Relaxed structures: I41/amd Sn(110) on P42/mnm Ti2N(110)

8 cells of Sn(110) on 5 of Ti2N(110), with [1-11] along [1-1-2]; the film is strained by +4.9% and −4.4% in the plane and +0.0% along its normal. The learned potential PET-MAD placed the film on the substrate, for up to three pairs of terminations. DFT then relaxed up to 6 Å on each side of the interface, with the rest of the substrate held and the rest of the film rigid, and the same atoms of each slab alone.

The interface (N40Sn48Ti80), relaxed in r2SCAN+rVV10:
168
Lattice="-6.0471 6.9766 0 -9.0707 -6.9766 0 0 0 38.4" pbc="T T F"
N -12.096 -0.005 6.988
N -9.073 -0.005 6.988
N -6.049 -0.005 6.988
N -3.026 -0.005 6.988
N -6.049 6.972 6.988
Ti -7.56 -5.565 7.207
N -10.584 -3.494 7.19
N -7.56 -3.494 7.19
Ti -13.606 -1.421 7.207
Ti -10.582 -1.421 7.207
Ti -7.559 -1.421 7.207
Ti -4.535 -1.421 7.207
Ti -10.583 1.412 7.207
Ti -7.56 1.412 7.207
Ti -4.536 1.412 7.207
Ti -1.512 1.412 7.207
N -10.584 3.483 7.19
N -7.56 3.483 7.19
N -4.537 3.483 7.19
Ti -7.559 5.556 7.207
Ti -9.071 -3.491 8.457
Ti -6.047 -3.491 8.457
Ti -9.071 3.485 8.457
Ti -6.047 3.485 8.457
Ti -3.024 3.485 8.457
Ti -12.094 -0.004 9.148
Ti -9.071 -0.004 9.148
Ti -6.047 -0.004 9.148
Ti -3.024 -0.004 9.148
Ti -6.047 6.972 9.148
N -9.072 -3.491 10.539
N -6.048 -3.491 10.539
N -9.072 3.486 10.539
N -6.048 3.486 10.539
N -3.024 3.486 10.539
Ti -10.583 -4.911 10.562
Ti -7.559 -4.911 10.562
Ti -10.583 -2.073 10.564
Ti -7.559 -2.073 10.564
Ti -4.536 -2.073 10.564
N -13.606 -0.005 10.57
N -10.582 -0.005 10.57
N -7.559 -0.005 10.57
N -4.535 -0.005 10.57
N -1.512 -0.005 10.57
Ti -10.583 2.065 10.562
Ti -7.559 2.065 10.562
Ti -4.536 2.065 10.562
Ti -7.559 4.904 10.564
Ti -4.536 4.904 10.564
Ti -12.094 0 11.958
Ti -9.071 0 11.958
Ti -6.047 0 11.958
Ti -3.024 0 11.958
Ti 0 0 11.958
Ti -9.071 -3.488 12.609
Ti -6.047 -3.488 12.609
Ti -9.071 3.488 12.609
Ti -6.047 3.488 12.609
Ti -3.024 3.488 12.609
Ti -7.559 -5.558 14.028
N -10.582 -3.488 14.028
N -7.559 -3.488 14.028
N -4.535 -3.488 14.028
Ti -13.606 -1.419 14.028
Ti -10.582 -1.419 14.028
Ti -7.559 -1.419 14.028
Ti -4.535 -1.419 14.028
N -12.094 0 14.028
N -9.071 0 14.028
N -6.047 0 14.028
N -3.024 0 14.028
N 0 0 14.028
Ti -10.582 1.419 14.028
Ti -7.559 1.419 14.028
Ti -4.535 1.419 14.028
Ti -1.512 1.419 14.028
N -7.559 3.488 14.028
N -4.535 3.488 14.028
Ti -7.559 5.558 14.028
Ti -9.071 -3.521 15.436
Ti -6.047 -3.52 15.437
Ti -3.024 3.449 15.438
Ti -9.07 3.453 15.443
Ti -6.049 3.451 15.44
Ti -9.073 -6.895 16.099
Ti -12.094 0.087 16.096
Ti -9.075 0.09 16.098
Ti -6.047 0.087 16.097
Ti -3.022 0.081 16.1
Ti -10.587 -2.024 17.366
Ti -7.559 -2.02 17.356
Ti -4.531 -2.027 17.367
Ti -7.558 4.942 17.388
Ti -4.533 4.941 17.36
Ti -7.565 -4.843 17.547
N -12.096 -3.444 17.492
N -9.074 -3.435 17.491
N -6.053 -3.432 17.498
N -13.61 0.029 17.524
N -10.589 0.04 17.538
N -7.56 0.036 17.537
N -4.537 0.03 17.535
N -1.51 0.03 17.541
N -9.073 3.534 17.506
N -6.049 3.529 17.5
Ti -10.588 -4.848 17.565
Ti -10.594 2.135 17.562
Ti -7.568 2.126 17.571
Ti -4.539 2.12 17.564
Ti -12.109 -0.085 18.894
Ti -9.076 -0.068 18.894
Ti -6.046 -0.067 18.901
Ti -3.024 -0.064 18.904
Ti -6.038 6.889 18.904
Ti -12.112 -3.15 19.511
Ti -9.088 -3.078 19.497
Ti -6.043 -3.046 19.51
Ti -6.021 3.835 19.515
Ti -9.103 3.852 19.531
Sn -7.559 -5.164 20.56
Sn -10.568 -5.223 20.668
Sn -10.62 1.746 20.689
Sn -7.574 1.695 20.704
Sn -4.528 1.711 20.705
Sn -10.632 -1.338 21.157
Sn -7.565 5.601 21.159
Sn -13.598 -1.26 21.307
Sn -7.571 -1.316 21.273
Sn -4.554 -1.306 21.313
Sn -13.63 1.026 23.44
Sn -4.668 3.551 23.426
Sn -1.469 0.25 23.544
Sn -7.588 2.832 23.473
Sn -10.529 1.913 23.704
Sn -9.283 -1.228 23.758
Sn -4.841 -0.209 24.091
Sn -8.788 -3.731 25.216
Sn -5.798 -2.948 25.277
Sn -2.712 -2.039 25.305
Sn -2.706 2.274 25.294
Sn -11.759 -0.321 25.405
Sn -5.631 5.717 25.388
Sn -7.657 0.615 25.46
Sn -8.623 -6.002 27.452
Sn -11.646 -2.513 27.452
Sn -8.623 -1.641 27.452
Sn -5.599 -0.769 27.452
Sn -2.575 0.103 27.452
Sn -11.646 1.847 27.452
Sn -8.623 2.719 27.452
Sn -5.599 3.591 27.452
Sn -10.145 -4.263 29.512
Sn -7.122 -3.391 29.512
Sn -4.098 -2.519 29.512
Sn -13.169 -0.774 29.512
Sn -10.145 0.098 29.512
Sn -7.122 0.97 29.512
Sn -4.098 1.842 29.512
Sn -7.122 5.33 29.512
Sn -10.136 -2.085 31.527
Sn -7.112 -1.213 31.527
Sn -4.089 -0.341 31.527
Sn -1.065 0.531 31.527
Sn -13.16 1.403 31.527
Sn -10.136 2.275 31.527
Sn -7.112 3.147 31.527
Sn -4.089 4.019 31.527

The strained slab of I41/amd Sn(110) alone (Sn48), relaxed in r2SCAN+rVV10:
48
Lattice="-6.0471 6.9766 0 -9.0707 -6.9766 0 0 0 25.6" pbc="T T F"
Sn -10.263 -4.336 7.173
Sn -6.963 0.524 7.64
Sn -10.245 1.02 7.64
Sn -6.977 -4.468 7.657
Sn -13.697 -0.596 7.955
Sn -4.187 1.906 7.967
Sn -10.98 -1.754 8.387
Sn -6.448 -1.993 9.215
Sn -1.465 1.309 9.767
Sn -7.21 5.265 9.755
Sn -7.291 2.232 9.977
Sn -4.204 -0.271 10.078
Sn -4.143 3.957 10.165
Sn -13.534 1.152 10.355
Sn -10.447 1.983 10.422
Sn -9.055 -1.628 10.505
Sn -5.677 -2.993 12.161
Sn -11.622 -0.295 12.236
Sn -5.491 1.407 12.239
Sn -8.663 -3.877 12.25
Sn -2.812 -2.014 12.332
Sn -8.5 0.57 12.316
Sn -2.557 2.316 12.286
Sn -5.57 5.704 12.268
Sn -8.641 -6.002 14.356
Sn -11.665 -2.514 14.356
Sn -8.641 -1.642 14.356
Sn -5.618 -0.77 14.356
Sn -2.594 0.102 14.356
Sn -11.665 1.847 14.356
Sn -8.641 2.719 14.356
Sn -5.618 3.591 14.356
Sn -10.164 -4.263 16.416
Sn -7.14 -3.391 16.416
Sn -4.117 -2.519 16.416
Sn -13.188 -0.775 16.416
Sn -10.164 0.097 16.416
Sn -7.14 0.969 16.416
Sn -4.117 1.841 16.416
Sn -7.14 5.33 16.416
Sn -10.155 -2.086 18.431
Sn -7.131 -1.214 18.431
Sn -4.107 -0.342 18.431
Sn -1.084 0.53 18.431
Sn -13.178 1.402 18.431
Sn -10.155 2.275 18.431
Sn -7.131 3.147 18.431
Sn -4.107 4.019 18.431

The interface (N40Sn48Ti80), relaxed in r2SCAN+rVV10:
168
Lattice="-6.0471 6.9766 0 -9.0707 -6.9766 0 0 0 38.4" pbc="T T F"
Ti -12.094 -0.016 6.6
Ti -9.07 -0.016 6.6
Ti -6.047 -0.016 6.6
Ti -3.023 -0.016 6.6
Ti -6.047 6.96 6.6
N -9.071 -3.499 7.875
N -6.047 -3.499 7.875
N -13.606 -0.007 7.89
N -10.582 -0.007 7.89
N -7.559 -0.007 7.89
N -4.535 -0.007 7.89
N -1.512 -0.007 7.89
N -9.071 3.478 7.875
N -6.047 3.478 7.875
N -3.024 3.478 7.875
Ti -10.583 -4.884 7.968
Ti -7.559 -4.884 7.968
Ti -10.581 -2.108 7.972
Ti -7.558 -2.108 7.972
Ti -4.534 -2.108 7.972
Ti -10.583 2.092 7.968
Ti -7.559 2.092 7.968
Ti -4.535 2.092 7.968
Ti -7.558 4.868 7.972
Ti -4.534 4.868 7.972
Ti -12.094 -0.006 9.331
Ti -9.071 -0.006 9.331
Ti -6.047 -0.006 9.331
Ti -3.024 -0.006 9.331
Ti -6.047 6.971 9.331
Ti -9.071 -3.492 10.001
Ti -6.048 -3.492 10.001
Ti -9.071 3.485 10.001
Ti -6.048 3.485 10.001
Ti -3.024 3.485 10.001
Ti -7.559 -5.565 11.4
N -10.582 -3.493 11.409
N -7.559 -3.493 11.409
Ti -13.606 -1.419 11.4
Ti -10.582 -1.419 11.4
Ti -7.559 -1.419 11.4
Ti -4.535 -1.419 11.4
N -12.094 -0.002 11.396
N -9.071 -0.002 11.396
N -6.047 -0.002 11.396
N -3.023 -0.002 11.396
Ti -10.582 1.411 11.4
Ti -7.559 1.411 11.4
Ti -4.535 1.412 11.4
Ti -1.512 1.412 11.4
N -10.582 3.483 11.409
N -7.559 3.483 11.409
N -4.535 3.483 11.409
Ti -7.559 5.558 11.4
N -6.047 6.974 11.396
Ti -9.071 -3.488 12.807
Ti -6.047 -3.488 12.807
Ti -9.071 3.488 12.807
Ti -6.047 3.488 12.807
Ti -3.024 3.488 12.807
Ti -12.094 0 13.457
Ti -9.071 0 13.457
Ti -6.047 0 13.457
Ti -3.024 0 13.457
Ti 0 0 13.457
Ti -10.584 -4.901 14.885
Ti -7.561 -4.898 14.89
N -9.071 -3.489 14.891
N -6.048 -3.488 14.892
Ti -10.58 -2.078 14.887
Ti -7.557 -2.078 14.885
Ti -4.535 -2.078 14.885
N -13.608 0 14.86
N -10.582 0.002 14.858
N -7.559 -0.001 14.858
N -4.534 0 14.861
N -1.513 -0.002 14.862
Ti -10.586 2.08 14.89
Ti -7.562 2.079 14.89
Ti -4.538 2.078 14.887
N -9.072 3.488 14.891
N -6.048 3.488 14.887
N -3.023 3.488 14.887
Ti -7.559 4.898 14.879
Ti -4.533 4.899 14.884
Ti -12.095 0.002 16.257
Ti -9.071 0.001 16.26
Ti -6.048 -0.005 16.259
Ti -3.024 -0.005 16.267
Ti -6.05 6.971 16.264
Ti -12.092 -3.487 16.968
Ti -9.068 -3.485 16.976
Ti -6.049 -3.483 16.98
Ti -9.073 3.501 16.978
Ti -6.052 3.5 16.968
Ti -7.561 -5.598 18.307
Ti -13.61 -1.369 18.312
Ti -10.586 -1.369 18.295
Ti -7.56 -1.362 18.337
Ti -4.54 -1.367 18.322
Ti -10.588 1.37 18.326
Ti -7.557 1.38 18.295
Ti -4.532 1.377 18.321
Ti -1.507 1.377 18.327
N -9.071 -6.973 18.367
N -10.583 -3.482 18.389
N -7.563 -3.48 18.402
N -4.541 -3.489 18.4
N -12.101 0.01 18.356
N -9.071 0.006 18.358
N -6.045 0.006 18.357
N -3.023 0.004 18.37
N -7.562 3.495 18.395
N -4.535 3.493 18.374
Ti -7.561 5.615 18.376
Ti -12.097 -3.459 19.776
Ti -9.08 -3.475 19.797
Ti -6.061 -3.485 19.806
Ti -9.082 3.477 19.788
Ti -6.038 3.474 19.767
Sn -7.665 -5.506 21.341
Sn -4.515 -1.519 21.31
Sn -10.648 -1.407 21.287
Sn -7.551 1.361 21.285
Sn -1.536 1.61 21.349
Sn -13.622 -1.499 21.353
Sn -4.494 1.532 21.378
Sn -10.52 1.578 21.427
Sn -7.497 -1.605 21.467
Sn -7.531 5.2 21.529
Sn -4.4 3.572 23.735
Sn -9.306 -1.698 23.904
Sn -1.415 0.07 23.884
Sn -12.287 1.754 23.889
Sn -7.384 2.685 23.87
Sn -4.382 -0.843 24.1
Sn -8.582 -3.916 25.654
Sn -5.494 -3.073 25.724
Sn -11.607 -0.431 25.668
Sn -8.473 0.451 25.724
Sn -2.469 2.24 25.698
Sn -5.453 5.688 25.695
Sn -5.488 1.239 25.796
Sn -8.455 4.676 25.831
Sn -8.607 -6.135 27.843
Sn -11.631 -2.647 27.843
Sn -8.607 -1.775 27.843
Sn -5.584 -0.903 27.843
Sn -2.56 -0.03 27.843
Sn -11.631 1.714 27.843
Sn -8.607 2.586 27.843
Sn -5.584 3.458 27.843
Sn -10.13 -4.396 29.903
Sn -7.107 -3.524 29.903
Sn -4.083 -2.652 29.903
Sn -13.154 -0.908 29.903
Sn -10.13 -0.036 29.903
Sn -7.107 0.836 29.903
Sn -4.083 1.708 29.903
Sn -7.107 5.197 29.903
Sn -10.121 -2.219 31.917
Sn -7.097 -1.347 31.917
Sn -4.074 -0.475 31.917
Sn -1.05 0.397 31.917
Sn -13.144 1.269 31.917
Sn -10.121 2.141 31.917
Sn -7.097 3.014 31.917
Sn -4.074 3.886 31.917
